Relaxed crystal structures

In4Sn3O12 (P-1), relaxed in r2SCAN:
{"group": "P-1", "cell": {"a": 6.175, "b": 6.278, "c": 12.513, "alpha": 99.46, "beta": 99.6, "gamma": 99.27}, "sites": [["In", "2i", 0.105, 0.1345, 0.4068], ["In", "2i", 0.185, 0.3931, 0.6838], ["In", "2i", 0.2025, 0.396, 0.1857], ["In", "2i", 0.3623, 0.6845, 0.9484], ["Sn", "2i", 0.1017, 0.1415, 0.9087], ["Sn", "2i", 0.3588, 0.6758, 0.4486], ["Sn", "2i", 0.4942, 0.9945, 0.7473], ["O", "2i", 0.0745, 0.4132, 0.8415], ["O", "2i", 0.0869, 0.8368, 0.9626], ["O", "2i", 0.0904, 0.8188, 0.4601], ["O", "2i", 0.0952, 0.4228, 0.3424], ["O", "2i", 0.1818, 0.0452, 0.1999], ["O", "2i", 0.1816, 0.0555, 0.7039], ["O", "2i", 0.311, 0.4089, 0.0374], ["O", "2i", 0.3298, 0.4268, 0.5434], ["O", "2i", 0.4075, 0.7004, 0.2895], ["O", "2i", 0.4161, 0.6826, 0.7795], ["O", "2i", 0.4309, 0.1012, 0.9031], ["O", "2i", 0.4545, 0.1117, 0.4111]]}

Sc4Hf3O12 (P-1), relaxed in r2SCAN:
{"group": "P-1", "cell": {"a": 6.156, "b": 6.152, "c": 12.214, "alpha": 99.41, "beta": 99.34, "gamma": 99.7}, "sites": [["Sc", "2i", 0.1051, 0.1363, 0.4059], ["Sc", "2i", 0.1786, 0.3945, 0.6814], ["Sc", "2i", 0.1873, 0.3926, 0.1798], ["Sc", "2i", 0.3585, 0.6789, 0.9456], ["Hf", "2i", 0.1112, 0.1402, 0.9058], ["Hf", "2i", 0.3579, 0.6827, 0.4442], ["Hf", "2i", 0.496, 0.9946, 0.7509], ["O", "2i", 0.0702, 0.4188, 0.8405], ["O", "2i", 0.0814, 0.8247, 0.9639], ["O", "2i", 0.084, 0.8217, 0.4634], ["O", "2i", 0.0848, 0.4222, 0.3415], ["O", "2i", 0.1828, 0.0558, 0.2004], ["O", "2i", 0.1743, 0.0621, 0.7116], ["O", "2i", 0.3179, 0.4151, 0.0374], ["O", "2i", 0.3241, 0.4266, 0.5403], ["O", "2i", 0.4069, 0.6833, 0.2817], ["O", "2i", 0.4022, 0.6765, 0.7783], ["O", "2i", 0.4396, 0.0953, 0.911], ["O", "2i", 0.4445, 0.0917, 0.4118]]}

Si3(BO3)4 (I-43d), relaxed in r2SCAN:
{"group": "I-43d", "cell": {"a": 10.171}, "sites": [["B", "16c", 0.1864, 0.1864, 0.1864], ["Si", "12a", 0.375, 0, 0.25], ["O", "48e", 0.104, 0.1649, 0.2898]]}

Th3(BO3)4 (I-43d), relaxed in r2SCAN:
{"group": "I-43d", "cell": {"a": 9.606}, "sites": [["B", "16c", 0.1781, 0.1781, 0.1781], ["Th", "12b", 0.875, 0, 0.25], ["O", "48e", 0.1178, 0.125, 0.2969]]}

Al4Si3O12 (I-42d), relaxed in r2SCAN:
{"group": "I-42d", "cell": {"a": 6.432, "c": 17.171}, "sites": [["Al", "8d", 0.2544, 0.25, 0.125], ["Al", "8c", 0, 0, 0.2265], ["Si", "4a", 0, 0, 0], ["Si", "8d", 0.6544, 0.25, 0.125], ["O", "16e", 0.0649, 0.2178, 0.043], ["O", "16e", 0.4816, 0.3027, 0.1928], ["O", "16e", 0.7842, 0.46, 0.1021]]}

Al4Si3O12 (P21212), relaxed in r2SCAN:
{"group": "P2_12_12", "cell": {"a": 5.485, "b": 7.924, "c": 7.921}, "sites": [["Si", "2a", 0, 0, 0.0041], ["Si", "4c", 0.2456, 0.1381, 0.6738], ["Al", "2b", 0, 0.5, 0.6675], ["Al", "2a", 0, 0, 0.3531], ["Al", "4c", 0.7346, 0.2368, 0.8416], ["O", "4c", 0.0101, 0.2625, 0.683], ["O", "4c", 0.4896, 0.2522, 0.6747], ["O", "4c", 0.2341, -0.0002, 0.833], ["O", "4c", 0.2509, 0.0212, 0.5013], ["O", "4c", 0.2702, 0.5265, 0.8233], ["O", "4c", -0.0225, 0.2109, 0.0032]]}

Al4Si3O12 (P-1), relaxed in r2SCAN:
{"group": "P-1", "cell": {"a": 16.222, "b": 7.808, "c": 5.591, "alpha": 90.05, "beta": 99.78, "gamma": 89.98}, "sites": [["Si", "1a", 0, 0, 0], ["Si", "1b", 0, 0, 0.5], ["Si", "2i", -0.0002, 0.6585, 0.2463], ["Si", "2i", 0.1651, 0.1361, 0.3264], ["Si", "2i", 0.1669, 0.8654, 0.8398], ["Si", "2i", 0.4145, 0.116, 0.7148], ["Si", "2i", 0.4124, 0.384, 0.1976], ["Al", "2i", 0.1636, 0.5007, 0.0805], ["Al", "2i", 0.1537, 0.5019, 0.5752], ["Al", "2i", 0.2436, 0.2371, 0.8613], ["Al", "2i", 0.2483, 0.7627, 0.3823], ["Al", "2i", 0.3364, 0.0141, 0.1798], ["Al", "2i", 0.3316, 0.487, 0.6559], ["Al", "2i", 0.4149, 0.7495, 0.9582], ["Al", "2i", 0.4264, 0.7479, 0.465], ["O", "2i", 0, 0.7843, 0.0205], ["O", "2i", 0.0002, 0.7848, 0.4743], ["O", "2i", 0.0766, 0.021, 0.2855], ["O", "2i", 0.0772, 0.9781, 0.7906], ["O", "2i", 0.0815, 0.5288, 0.2871], ["O", "2i", 0.0811, 0.4737, 0.7929], ["O", "2i", 0.1717, 0.2604, 0.0978], ["O", "2i", 0.1687, 0.2508, 0.5673], ["O", "2i", 0.1745, 0.74, 0.074], ["O", "2i", 0.172, 0.7513, 0.6016], ["O", "2i", 0.243, -0.0007, 0.3556], ["O", "2i", 0.2427, 1.0061, 0.8949], ["O", "2i", 0.2393, 0.5245, 0.3854], ["O", "2i", 0.2389, 0.4719, 0.8442], ["O", "2i", 0.3356, 0.2503, 0.6829], ["O", "2i", 0.3358, 0.2447, 0.1441], ["O", "2i", 0.3412, 0.726, 0.6539], ["O", "2i", 0.3412, 0.7791, 0.1959], ["O", "2i", 0.4085, 0.9898, 0.9437], ["O", "2i", 0.4119, 0.9993, 0.4737], ["O", "2i", 0.4057, 0.5107, 0.9638], ["O", "2i", 0.4088, 0.4996, 0.4376], ["O", "2i", 0.5009, 0.2302, 0.756], ["O", "2i", 0.5004, 0.2741, 0.2444]]}

Sc4Hf3O12 (R3), relaxed in r2SCAN:
{"group": "R3", "cell": {"a": 9.358, "c": 8.664}, "sites": [["Sc", "3a", 0, 0, 0], ["Sc", "9b", 0.5878, 0.7061, 0.0093], ["Hf", "9b", 0.4057, 0.2833, 0.9758], ["O", "9b", 0.5223, 0.8841, 0.0527], ["O", "9b", 0.4923, 0.125, 0.9349], ["O", "9b", 0.7988, 0.9773, 0.876], ["O", "9b", 0.2179, 0.0383, 0.104]]}

La4Si3O12 (I-43d), relaxed in r2SCAN:
{"group": "I-43d", "cell": {"a": 10.33}, "sites": [["La", "16c", 0.0684, 0.0684, 0.0684], ["Si", "12a", 0.375, 0, 0.25], ["O", "48e", 0.0625, 0.1307, 0.2928]]}

Sc4Hf3O12 (P-1), relaxed in r2SCAN:
{"group": "P-1", "cell": {"a": 5.13, "b": 6.129, "c": 7.844, "alpha": 97.28, "beta": 88.73, "gamma": 66.7}, "sites": [["Hf", "1a", 0, 0, 0], ["Sc", "2i", 0.2787, 0.4735, 0.1262], ["Sc", "2i", 0.6211, 0.8333, 0.2904], ["Hf", "2i", 0.8345, 0.2977, 0.4514], ["O", "2i", 0.7581, 0.1124, 0.2381], ["O", "2i", 0.9957, 0.5292, 0.3359], ["O", "2i", 0.3842, 0.7558, 0.0766], ["O", "2i", 0.2402, 0.0367, 0.4521], ["O", "2i", 0.1053, 0.2792, 0.9725], ["O", "2i", 0.5191, 0.4302, 0.6455]]}

Sc4Hf3O12 (P1), relaxed in r2SCAN:
{"group": "P1", "cell": {"a": 6.131, "b": 6.143, "c": 6.113, "alpha": 99.68, "beta": 99.48, "gamma": 99.61}, "sites": [["Sc", "1a", 0, 0, 0], ["Hf", "1a", 0.6157, 0.138, 0.3066], ["Hf", "1a", 0.3043, 0.6059, 0.1321], ["Sc", "1a", 0.1492, 0.3092, 0.6087], ["Sc", "1a", 0.4002, 0.8666, 0.6982], ["Sc", "1a", 0.6906, 0.3915, 0.8584], ["Hf", "1a", 0.8719, 0.6936, 0.3961], ["O", "1a", 0.5743, 0.4266, 0.1849], ["O", "1a", 0.1848, 0.5707, 0.4198], ["O", "1a", 0.431, 0.1774, 0.5716], ["O", "1a", 0.4321, 0.5831, 0.8263], ["O", "1a", 0.8252, 0.4234, 0.5708], ["O", "1a", 0.5831, 0.8192, 0.4226], ["O", "1a", 0.6782, 0.0711, 0.9352], ["O", "1a", 0.9293, 0.6696, 0.0698], ["O", "1a", 0.0655, 0.8979, 0.6835], ["O", "1a", 0.3236, 0.9374, 0.0991], ["O", "1a", 0.0998, 0.3166, 0.9369], ["O", "1a", 0.9368, 0.0703, 0.331]]}
